Relaxed structures: Fm-3m Ag(111) on P63/mmc MgMoN2(0001)

2 cells of Ag(111) on 2 of MgMoN2(0001), with [10-1] along [11-20]; the film is strained by +0.7% and +0.7% in the plane and −0.3% along its normal. The learned potential PET-MAD placed the film on the substrate, for up to three pairs of terminations. DFT then relaxed up to 6 Å on each side of the interface, with the rest of the substrate held and the rest of the film rigid, and the same atoms of each slab alone.

The interface (10 Ag, 10 Mg, 10 Mo and 20 N atoms), relaxed in r2SCAN+rVV10:
50
Lattice="2.9063 0 0 0 5.0339 0 0 0 51.2" pbc="T T F"
Mg 0.004 0.036 6.814
N 1.456 4.212 7.987
N 0.002 1.663 8.054
Mo 0 3.339 9.229
Mo 1.454 0.851 9.296
N 1.454 4.181 10.535
N 0.001 1.691 10.576
Mg 1.454 2.523 11.873
Mg 0.001 5.031 11.869
N 1.453 0.839 13.213
N 0 3.356 13.213
Mo 0 1.678 14.506
Mo 1.453 4.195 14.506
N 1.453 0.839 15.798
N 0 3.356 15.798
Mg 0 0 17.132
Mg 1.453 2.517 17.132
N 0 1.678 18.465
N 1.453 4.195 18.465
Mo 1.453 0.839 19.758
Mo 0 3.356 19.758
N 0 1.678 21.05
N 1.453 4.195 21.05
Mg 0 0 22.384
Mg 1.453 2.517 22.384
N 1.453 0.839 23.718
N 0 3.356 23.718
Mo 0 1.678 25.01
Mo 1.453 4.195 25.01
N 1.453 0.839 26.302
N 0 3.356 26.302
Mg 2.906 0.004 27.658
Mg 1.453 2.511 27.666
N 2.905 1.665 28.991
N 1.452 4.206 28.96
Mo 2.905 3.369 30.246
Mo 1.452 0.822 30.3
N 2.905 1.697 31.524
N 1.452 4.159 31.464
Mg 1.452 2.517 32.734
Ag 1.447 4.69 34.899
Ag 2.901 2.185 35.106
Ag 2.9 0.411 37.339
Ag 1.447 2.958 37.411
Ag 1.446 1.264 39.715
Ag 2.9 3.781 39.715
Ag 2.9 2.099 42.055
Ag 1.447 4.616 42.055
Ag 2.899 0.425 44.402
Ag 1.446 2.942 44.402

The slab of P63/mmc MgMoN2(0001) alone (10 Mg, 10 Mo and 20 N atoms), relaxed in r2SCAN+rVV10:
40
Lattice="2.9063 0 0 0 5.0339 0 0 0 40.32" pbc="T T F"
Mg 0.004 0.036 7.217
N 1.456 4.212 8.39
N 0.002 1.663 8.457
Mo 0 3.339 9.631
Mo 1.454 0.851 9.699
N 1.454 4.181 10.938
N 0.001 1.691 10.979
Mg 1.454 2.523 12.276
Mg 0.001 5.031 12.272
N 1.453 0.839 13.616
N 0 3.356 13.616
Mo 0 1.678 14.908
Mo 1.453 4.195 14.908
N 1.453 0.839 16.201
N 0 3.356 16.201
Mg 0 0 17.535
Mg 1.453 2.517 17.535
N 0 1.678 18.868
N 1.453 4.195 18.868
Mo 1.453 0.839 20.161
Mo 0 3.356 20.161
N 0 1.678 21.453
N 1.453 4.195 21.453
Mg 0 0 22.787
Mg 1.453 2.517 22.787
N 1.453 0.839 24.12
N 0 3.356 24.12
Mo 0 1.678 25.413
Mo 1.453 4.195 25.413
N 1.453 0.839 26.705
N 0 3.356 26.705
Mg 0 0.006 28.046
Mg 1.453 2.512 28.055
N 2.906 1.663 29.397
N 1.453 4.21 29.362
Mo 2.906 3.37 30.64
Mo 1.453 0.822 30.709
N 2.906 1.709 31.946
N 1.453 4.168 31.871
Mg 1.453 2.55 33.078

The strained slab of Fm-3m Ag(111) alone (10 Ag atoms), relaxed in r2SCAN+rVV10:
10
Lattice="2.9063 0 0 0 5.0339 0 0 0 22.4" pbc="T T F"
Ag 2.901 2.123 6.515
Ag 1.448 4.64 6.515
Ag 2.9 0.432 8.848
Ag 1.446 2.949 8.848
Ag 1.444 1.271 11.196
Ag 2.897 3.788 11.196
Ag 2.898 2.106 13.536
Ag 1.445 4.623 13.536
Ag 2.897 0.431 15.883
Ag 1.444 2.948 15.883
